Relaxed structures from a DFT study of the aqueous cleavage of the Si-Ge bond of Si(GeH3)3-GeH3 (a cluster model of SiGe) by OH⁻; 3 further explicit waters

They can include metastable forms and fragments. Learned potentials proposed many of the starting structures.

The reactants' complex (4 Ge, 19 H, 4 O and 1 Si atoms, charge -1, singlet), relaxed in B3LYP-D4 in a continuum of water:
28
pbc="F F F"
Ge 2.632 -1.494 0.881
Si 0.716 -0.198 1.484
Ge -1.254 -1.427 0.905
Ge 0.718 0.131 3.852
Ge 0.827 1.953 0.44
O -0.558 2.842 -3.248
O -3.239 -1.293 -2.553
O 0.52 -0.692 -2.641
O -1.634 0.726 -2.152
H 3.939 -0.721 1.156
H 2.596 -1.857 -0.62
H 2.676 -2.81 1.688
H -1.519 -2.501 1.984
H -2.49 -0.508 0.835
H -1.101 -2.149 -0.449
H 1.99 0.882 4.303
H 0.671 -1.222 4.595
H -0.506 0.961 4.297
H 1.369 1.875 -1.001
H 1.775 2.863 1.254
H -0.561 2.624 0.406
H -0.984 2.026 -2.813
H -2.911 -1.975 -1.949
H -2.622 -0.5 -2.389
H 0.688 -1.259 -1.874
H -0.306 -0.156 -2.394
H 0.287 2.941 -2.784
H -1.719 0.941 -1.212

The products' complex (4 Ge, 19 H, 4 O and 1 Si atoms, charge -1, singlet), relaxed in B3LYP-D4 in a continuum of water:
28
pbc="F F F"
Ge 2.549 -0.549 -0.508
Si 0.423 -0.789 0.595
Ge 0.55 -2.893 1.762
Ge 0.327 0.897 2.31
Ge -0.188 3.554 -1.155
O -0.416 -0.14 -2.969
O -2.126 -3.02 -0.894
O -0.832 -0.742 -0.421
O -2.9 0.804 0.178
H 2.735 0.816 -1.213
H 3.716 -0.691 0.501
H 2.763 -1.638 -1.589
H 0.65 -4.093 0.785
H -0.695 -3.153 2.646
H 1.783 -2.974 2.695
H -0.933 0.754 3.199
H 0.314 2.341 1.754
H 1.55 0.794 3.254
H -0.451 4.076 -2.58
H 0.787 4.503 -0.437
H -1.517 3.513 -0.379
H 0.419 2.148 -1.223
H -0.565 -0.357 -2.003
H -1.497 -3.72 -0.666
H -1.629 -2.17 -0.713
H -0.129 0.784 -2.962
H -2.578 1.712 0.08
H -2.109 0.232 -0.048

An intermediate (4 Ge, 19 H, 4 O and 1 Si atoms, charge -1, singlet), relaxed in B3LYP-D4 in a continuum of water:
28
pbc="F F F"
Ge -1.263 1.279 -0.674
Si -0.231 -0.59 0.39
Ge -0.038 -0.543 2.77
Ge -0.396 -2.722 -0.671
Ge -3.016 -1.199 1.061
O 2.236 2.372 0.65
O 2.935 2.827 -2.058
O 1.445 -0.156 -0.062
O 1.919 0.268 -2.728
H -0.275 2.214 -1.42
H -2.31 0.814 -1.713
H -2.009 2.153 0.36
H -0.437 -1.894 3.409
H 1.407 -0.233 3.252
H -0.952 0.539 3.39
H 0.951 -3.195 -1.287
H -0.849 -3.828 0.31
H -1.423 -2.695 -1.828
H -3.322 -2.431 2.015
H -3.912 -0.117 1.802
H -4.032 -1.566 -0.104
H 1.416 2.842 0.867
H 2.72 2.782 -1.101
H 2.597 1.97 -2.4
H 1.944 1.452 0.435
H 2.125 -0.775 0.251
H 1.726 0.074 -1.776
H 1.046 0.356 -3.139

An intermediate (4 Ge, 19 H, 4 O and 1 Si atoms, charge -1, singlet), relaxed in B3LYP-D4 in a continuum of water:
28
pbc="F F F"
Ge -0.789 -0.817 -2.882
Si 0.251 0.13 -0.941
Ge 0.136 2.523 -1.038
Ge 2.542 -0.543 -0.826
Ge -3.7 -0.154 -0.023
O -0.492 -0.41 0.469
O 0.616 -2.557 1.934
O 2.424 -0.744 3.174
O 0.42 1.072 2.643
H 0.121 -0.6 -4.112
H -1.004 -2.336 -2.709
H -2.155 -0.169 -3.187
H 0.927 3.066 -2.249
H -1.322 3.014 -1.162
H 0.738 3.149 0.241
H 2.687 -2.073 -0.693
H 3.267 0.116 0.367
H 3.263 -0.101 -2.118
H -4.87 -0.008 1.055
H -4.143 1.104 -0.9
H -4.458 -1.233 -0.923
H -1.512 -0.373 0.428
H 1.294 -2.028 2.406
H 0.157 -1.888 1.385
H 1.778 -0.013 3.007
H 3.116 -0.61 2.508
H 0.019 0.567 1.898
H 0.687 1.916 2.245
